Relaxed structures: amorphous As46Se34S20

A learned potential made each cell by melting and quenching, and DFT then relaxed it at 0 K.

A cell of the glass, with its volume free (46 As, 20 S and 34 Se atoms), relaxed in r2SCAN+rVV10:
100
Lattice="14.0285 0 0 0 14.0285 0 0 0 14.0285" pbc="T T T"
As 9.143 7.419 0.221
Se 5.708 11.187 0.198
Se 3.892 0.542 0.548
S 10.381 2.905 0.54
S 7.363 6.033 0.462
As 12.212 12.859 0.699
Se 12.25 9.395 0.949
Se 1.366 6.013 0.982
As 5.25 8.957 1.138
As 3.841 12.104 1.385
As 6.909 0.198 1.499
S 3.102 9.49 1.728
As 0.393 12.258 1.66
S 9.169 13.851 1.702
S 7.048 2.389 1.962
S 0.785 0.397 2.179
As 9.304 2.007 2.31
As 2.732 4.956 2.675
As 10.902 10.395 2.688
S 12.078 4.362 3.369
As 8.347 7.944 3.438
Se 4.231 6.647 3.511
As 10.791 8.111 3.685
As 4.753 12.722 3.705
Se 0.723 8.536 3.844
Se 3.483 1.696 3.863
Se 8.197 5.58 3.888
As 3.104 8.775 3.935
Se 5.753 10.616 4.104
As 13.932 3.311 4.212
Se 12.517 11.333 4.331
As 1.552 0.313 4.357
S 1.397 4.986 4.498
Se 11.439 0.794 4.578
As 8.022 11.78 4.576
Se 2.546 12.159 4.615
S 7.43 13.778 5.028
As 9.692 2.299 5.396
As 11.085 4.413 5.415
As 10.747 12.659 5.389
S 5.636 3.663 5.509
As 7.684 7.162 5.682
As 4.385 1.864 6.102
As 10.881 8.852 6.07
As 0.355 8.951 6.26
Se 13.141 3.59 6.486
S 12.679 7.519 6.513
S 8.241 10.646 6.618
Se 2.016 7.259 6.704
S 9.54 7.218 6.932
As 6.127 10.118 7.198
As 13.671 0.157 7.303
Se 2.57 2.998 7.258
As 6.836 4.179 7.343
As 11.346 13.316 7.735
Se 9.946 2.408 7.775
As 7.591 1.892 7.998
Se 5.245 12.249 8.004
Se 1.13 12.379 8.021
S 4.575 6.389 8.059
Se 11.877 11.319 8.908
As 2.668 7.161 9.021
As 3.987 2.549 9.141
As 5.365 4.678 9.337
S 3.185 9.342 9.432
Se 13.708 1.156 9.502
Se 6.838 9.43 9.477
Se 12.163 5.506 9.638
Se 8.522 12.741 9.669
Se 8.692 5.406 9.819
S 13.771 8.658 9.802
As 9.813 10.802 10.142
As 6.324 11.7 10.102
As 0.481 13.006 10.256
Se 7.221 2.217 10.353
As 10.41 6.856 10.699
As 1.411 9.954 10.679
S 2.495 2.895 10.829
Se 2.822 13.375 10.942
As 0.113 5.594 10.963
Se 10.792 2.608 11.132
As 8.717 3.764 11.581
As 13.452 7.803 11.902
As 3.309 4.613 12.031
As 5.071 1.359 12.534
As 6.581 6.818 12.492
Se 10.093 11.612 12.457
Se 13.578 3.941 12.64
S 1.426 8.643 12.564
S 8.019 8.624 12.695
Se 10.618 5.943 12.901
As 1.887 0.127 13.021
Se 7.149 0.362 13.085
As 10.424 1.198 13.058
As 12.296 11 13.124
Se 12.791 0.591 13.207
Se 4.51 7.774 13.162
Se 5.182 3.673 13.319
S 1.428 12.071 13.621
As 1.623 3.941 13.812

A cell of the glass, with its volume free (46 As, 20 S and 34 Se atoms), relaxed in r2SCAN+rVV10:
100
Lattice="14.0669 0 0 0 14.0669 0 0 0 14.0669" pbc="T T T"
Se 9.429 0.177 0.216
Se 11.344 4.926 0.394
As 12.985 7.644 0.428
Se 2.239 13.353 0.423
S 7.512 9.872 0.514
Se 13.392 10.049 0.614
As 2.541 1.629 1.041
Se 12.452 1.731 1.186
As 7.541 11.991 1.346
As 8.461 4.672 1.496
As 12.533 13.429 1.65
As 4.612 9.895 2.01
S 3.394 6.677 2.134
As 5.639 7.022 2.283
Se 6.222 4.649 2.455
As 9.281 2.601 2.738
Se 5.589 11.964 2.749
Se 4.183 1.595 2.809
Se 2.434 10.524 2.786
As 9.005 7.772 2.995
Se 0.356 13.419 3.177
Se 9.486 10.09 3.398
S 11.082 13.323 3.424
S 10.908 3.845 3.707
Se 1.25 3.536 3.948
S 10.99 7.188 3.881
Se 13.308 9.783 4.02
As 7.25 0.073 4.224
Se 7.662 2.456 4.547
Se 5.597 7.707 4.61
As 2.688 1.741 4.725
As 11.163 9.201 4.943
As 12.776 13.299 4.949
As 3.221 10.361 5.068
As 7.827 6.956 5.162
As 12.821 1.736 5.339
S 2.047 8.504 5.705
Se 5.336 13.843 5.71
As 10.126 3.999 5.824
As 1.197 5.027 5.791
Se 8.658 12.998 5.826
As 4.459 3 6.076
Se 3.556 5.205 6.097
As 0.213 9.746 6.238
Se 1.57 11.761 6.168
S 11.961 5.297 6.386
As 6.639 11.803 6.44
Se 8.327 8.755 6.622
Se 10.855 1.835 6.727
S 0.428 1.555 6.918
As 0.757 3.584 7.823
Se 4.531 9.599 8.15
S 3.805 2.354 8.161
As 12.457 4.29 8.346
As 12.713 13.459 8.308
S 5.936 6.281 8.465
Se 9.211 5.413 8.605
As 9.579 7.789 8.568
Se 10.679 12.194 8.585
As 5.376 0.772 8.723
Se 7.057 11.966 8.764
Se 3.603 13.201 8.934
As 2.234 9.197 8.986
S 13.219 6.253 9.278
S 2.53 6.934 9.362
Se 0.261 12.068 9.522
S 12.336 1.032 9.835
As 7.116 4.924 9.803
As 4.847 11.273 9.852
As 4.627 7.144 10.128
Se 8.065 8.481 10.307
As 0.437 1.186 10.466
S 2.624 10.121 10.921
S 5.564 1.328 10.959
As 10.895 12.273 10.976
Se 4.5 4.878 11.138
Se 11.824 10.103 11.346
As 13.187 5.665 11.467
As 8.241 6.417 11.533
As 3.455 1.574 11.706
As 1.276 4.314 11.71
S 8.834 11.682 11.653
As 0.439 13.104 11.689
As 2.897 13.2 12.166
S 0.082 2.462 12.307
Se 14.024 7.726 12.26
As 8.16 13.753 12.258
As 10.255 3.78 12.744
As 6.17 10.451 12.806
S 6.641 7.067 13.065
As 11.224 1.397 13.215
As 5.361 5.219 13.351
As 6.185 12.89 13.516
S 8.097 3.6 13.578
S 4.282 2.1 13.731
As 11.227 10.367 13.673
Se 3.974 10.033 13.758
As 3.222 6.587 13.922
Se 10.683 7.993 13.968
Se 1.68 4.733 14.052

A cell of the glass, with its volume free (46 As, 20 S and 34 Se atoms), relaxed in r2SCAN+rVV10:
100
Lattice="14.0926 0 0 0 14.0926 0 0 0 14.0926" pbc="T T T"
Se 11.224 7.031 0.035
As 5.96 6.075 0.083
As 6.74 12.53 0.397
Se 1.801 11.662 0.453
S 4.63 2.512 1.148
Se 7.906 8.601 1.292
S 13.202 9.876 1.418
As 11.08 10.696 1.5
As 9.967 0.527 1.563
As 2.852 1.298 1.817
S 10.278 4.45 2.061
S 13.526 5.701 2.065
Se 2.28 8.013 2.094
Se 8.368 12.856 2.124
As 11.395 6.408 2.346
Se 4.112 13.409 2.42
Se 13.181 2.101 2.734
As 4.378 7.451 3.111
S 11.161 13.591 3.239
As 8.157 10.043 3.315
Se 0.907 12.854 3.293
Se 6.952 4.87 3.382
Se 10.508 9.736 3.62
As 13.863 4.195 3.761
S 2.769 1.857 4.023
As 1.576 9.249 4.084
As 9.929 3.965 4.224
Se 3.452 5.494 4.177
Se 4.85 10.914 4.416
S 7.832 1.222 4.544
As 11.716 1.339 4.477
As 8.753 6.133 4.451
As 2.829 13.721 4.477
As 13.39 12.224 4.916
As 5.401 4.342 5.106
S 7.543 8.717 5.088
As 3.807 8.834 5.1
As 6.426 13.771 5.193
Se 12.054 4.587 5.304
As 0.62 7.284 5.374
Se 12.586 8.281 5.952
Se 13.132 0.207 6.126
Se 8.005 12.085 6.062
As 6.368 10.316 6.217
S 0.671 11.273 6.47
As 7.276 2.64 6.561
S 8.391 5.754 6.622
Se 11.177 11.116 6.826
As 6.152 5.907 6.994
Se 3.889 1.539 7.342
Se 9.464 1.891 7.338
Se 0.907 3.795 7.26
As 6.126 0.649 7.489
Se 1.601 7.498 7.55
As 13.191 9.99 7.566
As 2.707 5.334 7.718
S 3.825 12.095 8.086
As 2.509 13.911 8.253
As 9.035 9.414 8.444
As 10.898 12.905 8.464
Se 6.271 4.129 8.57
As 9.991 3.506 9.019
As 13.488 4.616 8.982
As 2.3 10.756 9.119
Se 12.24 2.561 9.234
S 7.286 8.361 9.351
As 9.029 11.687 9.666
Se 10.86 8.76 9.943
Se 2.726 5.488 10.134
S 12.372 12.249 10.074
Se 3.824 9.209 10.165
S 2.701 0.099 10.567
S 5.939 13.477 10.621
As 1.052 3.819 10.654
Se 8.921 2.493 10.981
As 1.664 12.256 11.105
S 9.224 5.962 11.173
As 10.894 10.87 11.156
As 7.511 4.47 11.443
As 8.07 7.883 11.451
As 8.019 13.298 11.548
Se 4.865 2.713 11.595
Se 5.856 6.994 11.922
As 11.666 1.223 12.131
Se 0.449 9.097 12.082
As 4.945 0.426 12.356
As 2.871 9.023 12.368
Se 0.253 5.069 12.526
Se 14.049 1.178 12.684
As 3.314 11.415 12.735
S 7.748 11.399 12.774
S 11.388 3.126 13.272
As 3.416 3.318 13.501
S 7.026 0.508 13.571
As 13.812 10.914 13.559
S 3.721 5.492 13.744
Se 10.794 13.559 13.661
As 13.592 3.194 13.928
Se 7.481 4.263 13.889
As 9.873 8.998 14.088

A cell of the glass, with its volume free (46 As, 20 S and 34 Se atoms), relaxed in r2SCAN+rVV10:
100
Lattice="14.107 0 0 0 14.107 0 0 0 14.107" pbc="T T T"
Se 6.037 4.47 0.062
Se 5.889 12.193 0.165
As 12.86 12.637 0.632
Se 9.4 10.632 1.045
S 4.964 1.214 1.146
As 8.04 12.648 1.072
As 0.628 6.306 1.171
Se 1.152 2.47 1.455
Se 1.016 12.686 1.511
Se 2.913 6.121 1.769
As 6.107 9.418 1.874
As 3.508 2.729 2.055
Se 3.691 9.809 2.122
S 11.774 14.011 2.101
As 10.415 4.193 2.25
As 9.169 1.969 2.371
S 6.305 7.376 2.729
S 11.444 7.064 2.752
As 7.268 3.495 2.941
As 2.865 7.975 3.365
Se 12.387 3.724 3.54
As 13.122 6.068 3.512
Se 12.468 10.719 3.561
Se 3.279 1.002 3.736
Se 6.446 10.956 3.729
As 4.549 5.037 3.946
Se 8.86 4.975 3.92
As 8.901 11.034 4.057
As 11.949 13.04 4.163
As 0.584 10.357 4.376
Se 0.064 13.884 4.527
As 4.995 7.397 4.579
Se 9.23 8.73 4.718
As 5.878 3.198 5.159
Se 2.6 4.396 5.212
S 10.961 1.693 5.738
As 3.524 2.251 5.742
Se 0.103 8.556 5.953
S 2.998 12.764 5.965
S 7.063 1.23 6.058
As 0.774 12.222 6.105
S 8.631 11.694 6.219
As 7.643 9.642 6.369
S 6.492 4.547 6.827
As 12.07 9.2 6.895
Se 0.208 2.216 7.017
As 12.069 3.184 7.125
As 9.242 6.821 7.307
Se 11.677 6.859 7.391
S 3.382 7.082 7.441
As 10.275 0.514 7.545
Se 12.178 13.11 7.575
As 8.315 3.432 7.715
As 2.867 9.288 7.714
As 5.783 1.203 7.872
As 5.518 7.54 8.151
S 5.087 9.765 8.239
As 3.51 12.38 8.168
Se 5.867 12.937 8.168
S 0.466 5.584 8.403
As 1.534 3.58 8.539
Se 8.652 8.827 8.481
S 11.126 2.122 8.919
S 12.71 10.006 8.953
As 11.034 11.557 8.997
Se 8.845 5.347 9.166
Se 2.474 0.11 9.318
Se 7.391 2.105 9.507
As 12.925 4.733 9.729
S 1.964 9.289 9.763
Se 5.282 5.059 10.476
As 5.298 7.457 10.603
Se 0.449 3.184 10.674
As 2.764 7.439 10.797
As 10.808 7.56 10.914
S 11.338 12.56 10.989
S 4.277 11.753 11.238
As 13.449 13.382 11.234
As 13.111 6.698 11.257
As 3.937 14.006 11.286
Se 7.7 13.447 11.412
As 6.389 11.478 12.032
Se 0.211 11.304 12.154
S 3.59 2.847 12.542
As 9.899 5.821 12.5
As 4.214 4.989 12.612
Se 11.293 9.226 12.591
S 2.338 0.032 12.877
Se 2.919 8.51 12.996
As 8.979 9.431 13.086
Se 12.875 0.445 13.254
As 9.203 13.756 13.279
As 5.686 2.212 13.362
As 12.186 6.053 13.518
As 2.077 11.994 13.55
S 12.715 3.85 13.674
Se 0.746 8.342 13.815
As 0.857 4.17 13.884
Se 8.516 7.159 13.898
Se 8.706 1.948 14.098

A cell of the glass, with its volume free (46 As, 20 S and 34 Se atoms), relaxed in r2SCAN+rVV10:
100
Lattice="14.0852 0 0 0 14.0852 0 0 0 14.0852" pbc="T T T"
S 12.317 4.089 0.061
As 11.935 11.908 0.089
Se 2.194 1.476 0.255
S 7.673 1.073 0.44
S 6.839 4.184 0.609
Se 1.278 8.003 0.577
S 13.162 13.681 0.689
As 1.134 10.393 0.848
Se 7.101 9.754 1.033
S 9.426 5.986 1.104
As 8.582 2.941 1.417
S 9.979 11.921 1.446
Se 4.76 12.853 1.372
As 7.214 6.203 1.596
As 3.491 7.848 1.556
As 10.572 7.881 1.556
Se 12.932 10.463 1.722
S 3.53 5.624 2.05
As 7.88 13.532 1.956
As 3.253 0.395 2.17
Se 4.787 2.265 2.597
Se 0.126 4.452 2.936
As 12.472 2.788 3.2
As 4.29 10.859 3.285
Se 9.572 0.456 3.455
Se 11.813 7.035 3.487
As 6.338 0.91 3.704
Se 13.656 0.783 3.883
As 8.268 2.43 3.885
As 1.951 3.244 3.92
As 5.968 8.019 3.987
S 9.27 9.309 3.967
Se 6.537 11.57 4.083
Se 0.635 9.128 4.204
As 3.123 5.495 4.306
S 2.786 12.177 4.314
Se 8.6 5.685 4.725
Se 5.237 4.543 5.048
As 10.127 7.543 5.131
Se 4.114 8.999 5.143
As 7.385 9.623 5.205
As 12.72 10.029 5.256
Se 11.812 3.189 5.511
As 1.87 10.587 5.716
As 6.528 6.452 5.837
Se 5.276 0.783 5.868
As 13.609 1.661 6.136
S 1.4 2.936 6.106
Se 13.941 11.855 6.268
As 13.033 8.027 6.763
As 6.458 13.147 7.105
As 9.403 0.599 7.277
Se 9.732 9.294 7.684
Se 10.632 12.642 7.848
Se 4.264 7.423 7.975
S 13.565 4.705 8.119
Se 3.141 4.462 8.163
Se 0.787 8.656 8.167
S 6.5 4.419 8.338
As 5.632 9.418 8.354
S 3.806 10.75 8.475
S 7.575 0.39 8.588
Se 10.017 5.503 8.637
As 4.4 12.924 8.624
S 10.574 1.893 8.704
As 8.882 11.254 8.73
As 11.72 8.412 8.857
As 13.423 10.213 9.381
As 4.853 5.59 9.479
As 1.226 5.178 9.565
As 11.975 4.446 9.735
As 8.245 4.199 9.775
As 7.884 7.712 9.97
As 2.829 1.857 10.075
S 5.527 12.938 10.547
As 10.191 0.714 10.629
S 6.192 9.107 10.574
S 2.072 13.883 10.835
As 10.091 10.874 10.886
As 0.955 3.193 11.074
Se 12.883 6.183 11.146
Se 12.436 13.914 11.053
Se 9.614 8.548 11.435
Se 4.641 2.399 11.527
Se 7.602 5.798 11.478
Se 13.798 9.365 11.631
S 10.11 2.617 11.885
As 3.816 13.222 12.1
Se 3.111 10.88 12.205
Se 8.451 11.952 12.296
As 0.776 11.282 12.612
Se 2.017 4.623 12.686
As 13.307 1.01 12.916
As 11.25 5.671 12.908
Se 4.461 7.563 13.454
As 3.689 3.213 13.609
As 6.812 7.74 13.728
As 11.226 2.11 13.786
As 9.144 10.404 14.011
S 12.146 7.399 14.061

A cell of the glass, with its volume free (46 As, 20 S and 34 Se atoms), relaxed in r2SCAN+rVV10:
100
Lattice="14.0612 0 0 0 14.0612 0 0 0 14.0612" pbc="T T T"
Se 14.036 12.743 0.014
As 7.741 6.916 0.167
S 10.725 11.9 0.646
Se 1.488 9.447 0.673
As 11.562 14.042 0.845
As 4.862 0.253 0.888
S 5.637 7.029 1.041
As 3.762 10.084 1
Se 4.092 3.602 1.236
As 7.658 12.184 1.178
S 10.921 4.142 1.311
As 0.334 6.127 1.331
Se 0.174 3.747 1.703
As 0.228 11.164 1.857
As 1.064 0.326 1.968
Se 9.45 0.666 1.968
As 5.814 2.194 2.166
As 8.922 4.602 2.23
S 8.853 6.893 2.162
Se 2.494 6.603 2.283
Se 5.601 12.605 2.411
Se 12.972 0.624 2.873
S 1.81 12.417 2.86
As 12.285 4.227 3.125
Se 12.805 6.595 3.102
As 3.158 4.525 3.294
S 6.667 9.439 3.375
Se 5.262 5.518 3.998
Se 4.505 1.467 4.088
S 8.51 12.004 4.221
As 9.759 13.925 4.209
Se 3.407 9.043 4.622
Se 9.976 5.425 4.907
As 9.92 10.387 4.9
Se 8.044 1.401 4.986
As 7.987 8.602 5.041
As 5.365 10.452 4.956
As 6.09 0.009 5.243
Se 1.444 1.067 5.279
S 13.691 4.163 5.866
As 13.357 1.891 5.971
Se 1.229 6.916 6.063
S 13.514 10.078 6.213
As 10.193 3.47 6.313
As 4.848 5.689 6.336
Se 3.282 3.894 6.579
S 6.564 9.435 6.618
As 11.037 6.894 6.659
As 3.383 7.799 6.681
As 13.74 12.258 6.853
As 2.139 12.406 7.118
Se 10.179 10.889 7.267
S 5.558 0.693 7.377
As 1.198 4.905 7.376
As 8.728 12.784 7.428
Se 8.128 3.616 7.539
As 2.054 0.77 7.648
Se 9.1 7.495 7.973
As 11.358 4.852 8.088
Se 10.502 0.171 8.197
As 0.282 9.474 8.219
Se 13.804 1.306 8.275
As 5.469 12.673 8.281
Se 13.059 7.548 8.96
As 9.105 5.263 9.089
As 13.133 11.468 9.168
S 5.208 3.507 9.429
S 3.263 6.144 9.434
As 5.546 6.534 9.449
As 2.546 11.516 9.426
Se 7.562 12.429 9.517
As 9.16 1.28 9.897
Se 5.053 8.867 10.11
Se 4.091 13.295 10.154
S 10.582 2.934 10.426
S 0.692 12.263 10.487
As 2.81 8.088 10.574
As 11.521 8.558 10.571
Se 2.098 2.289 10.689
As 6.858 3.491 11.024
S 13.855 4.909 11.144
As 3.877 3.766 11.3
Se 10.59 6.533 11.46
Se 6.294 5.841 11.638
Se 9.937 0.007 11.873
Se 13.331 1.236 11.896
As 13.444 8.346 12.185
S 5.407 2.366 12.352
As 0.635 3.179 12.397
As 5.815 11.593 12.423
As 11.12 1.952 12.568
As 12.649 6.027 12.721
Se 2.886 7.063 12.781
As 12.071 11.185 13.105
S 3.738 11.553 13.253
As 4.782 8.347 13.532
Se 6.81 13.793 13.503
S 7.044 10.394 13.912
Se 7.965 4.503 14.033
S 12.336 9.12 14.021
